Relaxed structures: Fm-3m LiCl(100) on Fm-3m Mg2Ge(110)

9 cells of LiCl(100) on 4 of Mg2Ge(110), with [013] along [1-1-2]; the film is strained by +1.9% and −3.9% in the plane and +1.1% along its normal. The learned potential PET-MAD placed the film on the substrate, for up to three pairs of terminations. DFT then relaxed up to 6 Å on each side of the interface, with the rest of the substrate held and the rest of the film rigid, and the same atoms of each slab alone.

The interface (72 Cl, 40 Ge, 72 Li and 80 Mg atoms), relaxed in r2SCAN+rVV10:
264
Lattice="4.4848 6.3425 0 -13.4545 6.3425 0 0 0 56" pbc="T T F"
Ge -6.726 3.172 7.099
Ge -2.241 3.172 7.099
Ge 2.243 3.172 7.099
Ge -6.726 9.514 7.099
Mg 0.001 1.714 7.191
Mg -8.969 4.628 7.194
Mg -4.484 4.628 7.194
Mg 0.001 4.628 7.194
Mg -8.969 8.056 7.191
Mg -4.484 8.056 7.191
Mg 0.001 8.056 7.191
Mg -8.969 10.97 7.194
Ge 0 0 9.314
Mg -2.242 1.612 9.345
Mg -6.726 4.731 9.345
Mg -2.241 4.731 9.345
Mg 2.244 4.731 9.345
Ge -8.97 6.343 9.314
Ge -4.485 6.343 9.314
Ge 0 6.343 9.314
Mg -11.212 7.954 9.345
Mg -6.727 7.954 9.345
Mg -2.242 7.954 9.345
Mg -6.726 11.074 9.345
Mg 0 1.586 11.612
Ge -6.727 3.171 11.612
Ge -2.242 3.171 11.612
Ge 2.242 3.171 11.612
Mg -8.97 4.757 11.612
Mg -4.485 4.757 11.612
Mg 0 4.757 11.612
Mg -8.97 7.928 11.612
Mg -4.485 7.928 11.612
Mg 0 7.928 11.612
Ge -6.727 9.514 11.612
Mg -8.97 11.099 11.612
Ge 0 0 13.854
Mg -2.242 1.586 13.854
Mg -6.727 4.757 13.854
Mg -2.242 4.757 13.854
Mg 2.242 4.757 13.854
Ge -8.97 6.342 13.854
Ge -4.485 6.343 13.854
Ge 0 6.342 13.854
Mg -11.212 7.928 13.854
Mg -6.727 7.928 13.854
Mg -2.242 7.928 13.854
Mg -6.727 11.099 13.854
Mg 0 1.586 16.097
Ge -6.727 3.171 16.097
Ge -2.242 3.171 16.097
Ge 2.242 3.171 16.097
Mg -8.97 4.757 16.097
Mg -4.485 4.757 16.097
Mg 0 4.757 16.097
Mg -8.97 7.928 16.097
Mg -4.485 7.928 16.097
Mg 0 7.928 16.097
Ge -6.727 9.514 16.097
Mg -8.97 11.099 16.097
Ge 0 0 18.339
Mg -2.242 1.586 18.339
Mg -6.727 4.757 18.339
Mg -2.242 4.757 18.339
Mg 2.242 4.757 18.339
Ge -8.97 6.342 18.339
Ge -4.485 6.343 18.339
Ge 0 6.342 18.339
Mg -11.212 7.928 18.339
Mg -6.727 7.928 18.339
Mg -2.242 7.928 18.339
Mg -6.727 11.099 18.339
Mg 0 1.586 20.581
Ge -6.727 3.171 20.581
Ge -2.242 3.171 20.581
Ge 2.242 3.171 20.581
Mg -8.97 4.757 20.581
Mg -4.485 4.757 20.581
Mg 0 4.757 20.581
Mg -8.97 7.928 20.581
Mg -4.485 7.928 20.581
Mg 0 7.928 20.581
Ge -6.727 9.514 20.581
Mg -8.97 11.099 20.581
Ge 0.006 0.008 22.818
Mg -2.227 1.597 22.833
Mg -6.719 4.769 22.827
Mg -2.228 4.758 22.835
Mg 2.25 4.767 22.824
Ge -8.962 6.339 22.801
Ge -4.476 6.339 22.834
Ge 0.012 6.355 22.819
Mg -11.207 7.932 22.82
Mg -6.716 7.929 22.824
Mg -2.231 7.913 22.831
Mg -6.732 11.105 22.819
Mg -8.992 4.77 25.046
Mg -8.957 7.92 25.036
Mg 0.024 1.578 25.079
Ge -2.207 3.197 25.114
Mg -4.438 4.774 25.105
Mg 0.023 4.792 25.081
Mg -4.516 7.912 25.094
Mg 0.057 7.931 25.086
Ge -11.192 9.528 25.069
Ge -6.725 9.517 25.088
Ge -2.233 9.504 25.114
Mg -8.943 11.128 25.081
Mg -6.735 4.918 27.145
Mg 2.271 4.81 27.243
Mg -2.218 7.791 27.199
Mg -11.163 7.871 27.21
Mg -2.185 1.523 27.265
Mg -2.187 4.824 27.342
Ge -13.41 6.34 27.339
Ge -8.965 6.34 27.265
Ge 0.053 6.375 27.335
Mg -6.762 7.906 27.276
Mg -6.696 11.167 27.277
Ge -4.487 6.35 27.385
Cl -1.694 3.188 29.176
Cl -11.204 9.502 29.204
Cl -7.004 9.493 29.261
Li 0.245 1.559 29.629
Li 0.896 6.135 29.818
Li -9.254 6.921 29.776
Li -8.774 11.436 29.767
Li -5.34 6.527 29.951
Cl -11.286 6.208 30.81
Cl -7.632 5.541 30.875
Cl 3.007 6.624 30.874
Cl -3.939 8.383 30.921
Li -5.265 10.501 30.878
Cl -0.507 7.611 31.011
Li -3.019 2.595 31.066
Cl -4.216 4.733 31.05
Li -6.359 3.439 31.177
Li -2.59 6.482 31.205
Li -11.371 6.274 33.28
Li 3.196 6.763 33.341
Li -7.862 5.635 33.408
Cl -5.384 10.444 33.395
Cl 0.643 1.988 33.453
Cl -2.773 2.651 33.462
Li -4.417 4.883 33.532
Cl 1.114 5.435 33.543
Li -0.282 7.515 33.532
Cl -9.324 7.648 33.482
Li -3.942 8.386 33.498
Cl -8.823 11.073 33.499
Cl -6.352 3.378 33.563
Cl -2.336 6.171 33.562
Cl -5.847 6.944 33.6
Li -0.754 3.984 33.727
Li -7.376 9.027 33.694
Li -10.811 9.7 33.653
Li 0.637 1.967 36.094
Li -2.851 2.672 36.094
Li -6.339 3.377 36.094
Cl -0.858 4.081 36.094
Cl -4.346 4.786 36.094
Cl -7.834 5.491 36.094
Li 1.136 5.491 36.094
Cl -11.322 6.196 36.094
Li -2.353 6.196 36.094
Li -5.841 6.9 36.094
Cl 3.129 6.9 36.094
Li -9.329 7.605 36.094
Cl -0.359 7.605 36.094
Cl -3.848 8.31 36.094
Cl -7.336 9.014 36.094
Cl -10.824 9.719 36.094
Li -5.342 10.424 36.094
Li -8.831 11.129 36.094
Cl 0.637 1.967 38.663
Cl -2.851 2.672 38.663
Cl -6.339 3.377 38.663
Li -0.858 4.081 38.663
Li -4.346 4.786 38.663
Li -7.834 5.491 38.663
Cl 1.136 5.491 38.663
Li -11.322 6.196 38.663
Cl -2.353 6.196 38.663
Cl -5.841 6.9 38.663
Li 3.129 6.9 38.663
Cl -9.329 7.605 38.663
Li -0.359 7.605 38.663
Li -3.848 8.31 38.663
Li -7.336 9.014 38.663
Li -10.824 9.719 38.663
Cl -5.342 10.424 38.663
Cl -8.831 11.129 38.663
Li 0.637 1.967 41.232
Li -2.851 2.672 41.232
Li -6.339 3.377 41.232
Cl -0.858 4.081 41.232
Cl -4.346 4.786 41.232
Cl -7.834 5.491 41.232
Li 1.136 5.491 41.232
Cl -11.322 6.196 41.232
Li -2.353 6.196 41.232
Li -5.841 6.9 41.232
Cl 3.129 6.9 41.232
Li -9.329 7.605 41.232
Cl -0.359 7.605 41.232
Cl -3.848 8.31 41.232
Cl -7.336 9.014 41.232
Cl -10.824 9.719 41.232
Li -5.342 10.424 41.232
Li -8.831 11.129 41.232
Cl 0.637 1.967 43.801
Cl -2.851 2.672 43.801
Cl -6.339 3.377 43.801
Li -0.858 4.081 43.801
Li -4.346 4.786 43.801
Li -7.834 5.491 43.801
Cl 1.136 5.491 43.801
Li -11.322 6.196 43.801
Cl -2.353 6.196 43.801
Cl -5.841 6.9 43.801
Li 3.129 6.9 43.801
Cl -9.329 7.605 43.801
Li -0.359 7.605 43.801
Li -3.848 8.31 43.801
Li -7.336 9.014 43.801
Li -10.824 9.719 43.801
Cl -5.342 10.424 43.801
Cl -8.831 11.129 43.801
Cl -0.857 4.08 46.341
Cl -4.345 4.785 46.341
Cl -7.833 5.489 46.341
Cl -11.322 6.194 46.341
Cl 3.129 6.899 46.341
Cl -0.359 7.604 46.341
Cl -3.847 8.308 46.341
Cl -7.335 9.013 46.341
Cl -10.823 9.718 46.341
Li 0.641 1.971 46.407
Li -2.847 2.676 46.407
Li -6.335 3.38 46.407
Li 1.14 5.495 46.407
Li -2.348 6.199 46.407
Li -5.837 6.904 46.407
Li -9.325 7.609 46.407
Li -5.338 10.428 46.407
Li -8.826 11.132 46.407
Li -0.858 4.085 48.781
Li -4.346 4.789 48.781
Li -7.834 5.494 48.781
Li -11.322 6.199 48.781
Li 3.129 6.903 48.781
Li -0.359 7.608 48.781
Li -3.847 8.313 48.781
Li -7.336 9.018 48.781
Li -10.824 9.722 48.781
Cl 0.639 1.965 48.967
Cl -2.849 2.669 48.967
Cl -6.337 3.374 48.967
Cl 1.138 5.488 48.967
Cl -2.35 6.193 48.967
Cl -5.839 6.898 48.967
Cl -9.327 7.602 48.967
Cl -5.34 10.421 48.967
Cl -8.829 11.126 48.967

The strained slab of Fm-3m LiCl(100) alone (72 Cl and 72 Li atoms), relaxed in r2SCAN+rVV10:
144
Lattice="4.4848 6.3425 0 -13.4545 6.3425 0 0 0 32" pbc="T T F"
Cl -0.82 4.09 6.984
Cl -4.307 4.792 6.98
Cl -7.797 5.498 6.978
Cl -11.279 6.204 6.983
Cl 3.172 6.906 6.982
Cl -0.318 7.61 6.981
Cl -3.806 8.314 6.976
Cl -7.295 9.023 6.983
Cl -10.784 9.729 6.981
Li 0.656 2.004 7.175
Li -2.829 2.703 7.176
Li -6.312 3.404 7.175
Li 1.168 5.515 7.176
Li -2.33 6.23 7.177
Li -5.814 6.926 7.176
Li -9.298 7.628 7.179
Li -5.325 10.463 7.173
Li -8.799 11.151 7.179
Li -0.826 4.098 9.526
Li -4.309 4.802 9.53
Li -7.797 5.506 9.53
Li -11.291 6.216 9.53
Li 3.161 6.917 9.528
Li -0.326 7.619 9.526
Li -3.826 8.341 9.52
Li -7.304 9.03 9.533
Li -10.791 9.737 9.528
Cl 0.676 1.975 9.609
Cl -2.812 2.678 9.608
Cl -6.3 3.384 9.607
Cl 1.174 5.498 9.608
Cl -2.314 6.204 9.607
Cl -5.802 6.908 9.609
Cl -9.29 7.61 9.609
Cl -5.299 10.426 9.608
Cl -8.788 11.135 9.61
Li 0.675 1.976 12.151
Li -2.813 2.681 12.151
Li -6.302 3.386 12.151
Cl -0.82 4.09 12.151
Cl -4.308 4.795 12.151
Cl -7.797 5.5 12.151
Li 1.173 5.5 12.151
Cl -11.285 6.205 12.151
Li -2.315 6.205 12.151
Li -5.803 6.909 12.151
Cl 3.166 6.909 12.151
Li -9.291 7.614 12.151
Cl -0.322 7.614 12.151
Cl -3.81 8.319 12.151
Cl -7.298 9.024 12.151
Cl -10.786 9.728 12.151
Li -5.305 10.433 12.151
Li -8.793 11.138 12.151
Cl 0.675 1.976 14.72
Cl -2.813 2.681 14.72
Cl -6.302 3.386 14.72
Li -0.82 4.09 14.72
Li -4.308 4.795 14.72
Li -7.797 5.5 14.72
Cl 1.173 5.5 14.72
Li -11.285 6.205 14.72
Cl -2.315 6.205 14.72
Cl -5.803 6.909 14.72
Li 3.166 6.909 14.72
Cl -9.291 7.614 14.72
Li -0.322 7.614 14.72
Li -3.81 8.319 14.72
Li -7.298 9.024 14.72
Li -10.786 9.728 14.72
Cl -5.305 10.433 14.72
Cl -8.793 11.138 14.72
Li 0.675 1.976 17.289
Li -2.813 2.681 17.289
Li -6.302 3.386 17.289
Cl -0.82 4.09 17.289
Cl -4.308 4.795 17.289
Cl -7.797 5.5 17.289
Li 1.173 5.5 17.289
Cl -11.285 6.205 17.289
Li -2.315 6.205 17.289
Li -5.803 6.909 17.289
Cl 3.166 6.909 17.289
Li -9.291 7.614 17.289
Cl -0.322 7.614 17.289
Cl -3.81 8.319 17.289
Cl -7.298 9.024 17.289
Cl -10.786 9.728 17.289
Li -5.305 10.433 17.289
Li -8.793 11.138 17.289
Cl 0.675 1.976 19.858
Cl -2.813 2.681 19.858
Cl -6.302 3.386 19.858
Li -0.82 4.09 19.858
Li -4.308 4.795 19.858
Li -7.797 5.5 19.858
Cl 1.173 5.5 19.858
Li -11.285 6.205 19.858
Cl -2.315 6.205 19.858
Cl -5.803 6.909 19.858
Li 3.166 6.909 19.858
Cl -9.291 7.614 19.858
Li -0.322 7.614 19.858
Li -3.81 8.319 19.858
Li -7.298 9.024 19.858
Li -10.786 9.728 19.858
Cl -5.305 10.433 19.858
Cl -8.793 11.138 19.858
Cl -0.82 4.089 22.398
Cl -4.308 4.794 22.398
Cl -7.796 5.499 22.398
Cl -11.284 6.203 22.398
Cl 3.167 6.908 22.398
Cl -0.321 7.613 22.398
Cl -3.81 8.318 22.398
Cl -7.298 9.022 22.398
Cl -10.786 9.727 22.398
Li 0.679 1.98 22.464
Li -2.809 2.685 22.464
Li -6.298 3.389 22.464
Li 1.177 5.504 22.464
Li -2.311 6.208 22.464
Li -5.799 6.913 22.464
Li -9.287 7.618 22.464
Li -5.301 10.437 22.464
Li -8.789 11.142 22.464
Li -0.82 4.094 24.838
Li -4.308 4.798 24.838
Li -7.797 5.503 24.838
Li -11.285 6.208 24.838
Li 3.166 6.913 24.838
Li -0.322 7.617 24.838
Li -3.81 8.322 24.838
Li -7.298 9.027 24.838
Li -10.786 9.732 24.838
Cl 0.677 1.974 25.024
Cl -2.811 2.678 25.024
Cl -6.3 3.383 25.024
Cl 1.175 5.497 25.024
Cl -2.313 6.202 25.024
Cl -5.801 6.907 25.024
Cl -9.29 7.612 25.024
Cl -5.303 10.43 25.024
Cl -8.791 11.135 25.024
